Relaxed structures: YSc0.25In0.75O3/BaTiO3 on YSc0.25In0.75O3(001)

Each layer is strained to the substrate's lattice, and an alloy is one ordered cell. In a superlattice, the layers' middles were held while the interfaces relaxed.

Bulk YSc0.25In0.75O3, strained in its (001) plane, started from a⁻a⁻c⁺ tilts (YSc0.25In0.75O3), relaxed in r2SCAN:
{"group": "P-1", "cell": {"a": 5.65, "b": 5.65, "c": 8.04, "alpha": 90.06, "beta": 90.22, "gamma": 90.0}, "sites": [["In", "1a", 0, 0, 0], ["In", "1b", 0, 0, 0.5], ["In", "1e", 0.5, 0.5, 0], ["O", "2i", 0.1405, 0.9333, 0.2501], ["O", "2i", 0.1922, 0.6928, 0.9215], ["O", "2i", 0.1959, 0.6873, 0.5655], ["O", "2i", 0.3093, 0.1914, 0.9261], ["O", "2i", 0.3125, 0.1957, 0.5698], ["O", "2i", 0.3632, 0.4353, 0.2548], ["Sc", "1h", 0.5, 0.5, 0.5], ["Y", "2i", 0.0167, 0.4433, 0.7445], ["Y", "2i", 0.4817, 0.942, 0.7481]]}

Bulk YSc0.25In0.75O3, strained in its (001) plane, started from a⁻a⁻c⁻ tilts (YSc0.25In0.75O3), relaxed in r2SCAN:
{"group": "P-1", "cell": {"a": 5.65, "b": 5.65, "c": 8.04, "alpha": 90.06, "beta": 90.22, "gamma": 90.0}, "sites": [["In", "1a", 0, 0, 0], ["In", "1b", 0, 0, 0.5], ["In", "1e", 0.5, 0.5, 0], ["O", "2i", 0.1405, 0.9333, 0.2501], ["O", "2i", 0.1921, 0.6927, 0.9215], ["O", "2i", 0.196, 0.6873, 0.5655], ["O", "2i", 0.3093, 0.1914, 0.9261], ["O", "2i", 0.3124, 0.1958, 0.5698], ["O", "2i", 0.3631, 0.4353, 0.2548], ["Sc", "1h", 0.5, 0.5, 0.5], ["Y", "2i", 0.0167, 0.4433, 0.7445], ["Y", "2i", 0.4817, 0.942, 0.7481]]}

Bulk BaTiO3, strained in its (001) plane, started from a⁻a⁻c⁻ tilts (BaTiO3), relaxed in r2SCAN:
{"group": "I4/mcm", "cell": {"a": 5.65, "c": 7.986}, "sites": [["Ba", "4b", 0, 0.5, 0.25], ["O", "4a", 0, 0, 0.25], ["O", "8h", 0.2499, 0.2501, 0], ["Ti", "4c", 0, 0, 0]]}

A superlattice of the two layers (11 Ba, 10 In, 72 O, 3 Sc, 11 Ti and 13 Y atoms), relaxed in r2SCAN:
120
Lattice="5.65 0 0 0 5.65 0 -0.0995 0.0277 48.0926" pbc="T T T"
O 4.001 1.034 0.046
O 4.66 3.974 0.052
O 0.096 0.003 1.932
Ba 0.024 2.768 2.034
Ba 2.824 5.599 2.037
O 2.719 2.818 2.067
O 1.373 1.347 4.031
O 4.195 1.406 3.971
Ti 2.921 2.8 3.986
O 1.341 4.227 4.027
O 4.188 4.203 3.971
Ti 0.106 5.623 4
Ba 0.014 2.813 6.01
O 2.822 2.816 6.003
Ba 2.844 5.638 6.008
O 5.625 5.638 5.993
O 1.413 1.412 7.987
O 4.238 1.413 7.987
Ti 2.825 2.825 7.987
O 1.412 4.237 7.987
O 4.237 4.238 7.987
Ti 0 5.65 7.987
Ba 0 2.825 9.983
O 2.825 2.825 9.983
O 0 5.65 9.983
Ba 2.825 5.65 9.983
O 1.413 1.412 11.98
O 4.238 1.413 11.98
Ti 2.825 2.825 11.98
O 1.412 4.237 11.98
O 4.237 4.238 11.98
Ti 0 5.65 11.98
Ba 0 2.825 13.977
O 2.825 2.825 13.977
O 0 5.65 13.977
Ba 2.825 5.65 13.977
O 1.354 4.25 15.949
O 1.352 1.389 15.958
O 4.182 1.438 16
Ti 2.909 2.839 15.98
O 4.172 4.218 15.994
Ti 0.096 5.657 15.984
Ba 2.807 0.026 17.944
Ba 0.018 2.84 17.948
O 2.722 2.832 17.968
O 0.042 5.627 17.965
O 4.202 1.341 19.797
O 4.275 4.177 19.841
Ti 5.548 0.122 20.002
Ti 2.877 2.982 19.986
O 1.366 1.342 20.149
O 1.558 4.325 20.214
Y 2.747 0.306 21.836
O 3.141 2.581 21.793
O 5.081 5.651 21.89
Ba 0.045 2.952 21.96
O 1.423 1.479 23.406
O 2.006 4.613 23.466
In 2.877 2.798 24.047
In 0.167 5.589 24.026
O 4.156 1.179 24.598
O 4.664 3.916 24.583
Y 3.007 5.348 25.918
O 0.873 0.364 26.049
O 2.075 3.212 26.034
Y 5.574 2.481 26.094
O 3.891 1.124 27.417
O 4.511 3.919 27.443
Sc 2.814 2.848 28.001
In -0.001 5.649 28.01
O 1.077 1.791 28.509
O 1.722 4.523 28.616
Y 2.698 0.336 29.996
O 3.577 2.467 29.965
Y 0.082 3.161 29.972
O 4.822 5.282 30.008
O 1.05 1.746 31.381
O 1.711 4.578 31.419
In 2.787 2.836 32.013
In -0.038 5.661 32.013
O 3.862 1.093 32.607
O 4.524 3.926 32.644
O 0.748 0.39 34.024
Y 2.882 5.335 34.038
Y 5.51 2.517 34.067
O 2.006 3.203 34.062
O 3.833 1.12 35.472
O 4.492 3.897 35.506
Sc 2.771 2.84 36.033
In -0.054 5.665 36.033
O 1.051 1.782 36.56
O 1.71 4.56 36.594
Y 2.66 0.345 38.028
O 3.537 2.477 38.004
Y 0.033 3.162 37.999
O 4.795 5.29 38.042
O 1.023 1.758 39.412
O 1.67 4.587 39.443
In -0.061 0.031 40.05
In 2.747 2.856 40.05
O 3.843 1.126 40.642
O 4.477 3.962 40.687
O 0.748 0.434 42.052
Y 5.45 2.547 42.103
O 1.951 3.244 42.09
Y 2.884 5.363 42.081
O 3.842 1.176 43.48
O 4.457 3.954 43.538
In -0.037 0.05 44.043
Sc 2.713 2.869 44.045
O 1.035 1.81 44.657
O 1.708 4.599 44.655
O 3.447 2.552 45.963
Y 2.65 0.374 46.106
Y -0.039 3.194 46.092
O 4.892 5.414 46.058
O 1.01 1.607 47.573
O 1.496 4.578 47.566
Ti 5.425 0.038 47.995
In 2.757 2.906 47.982
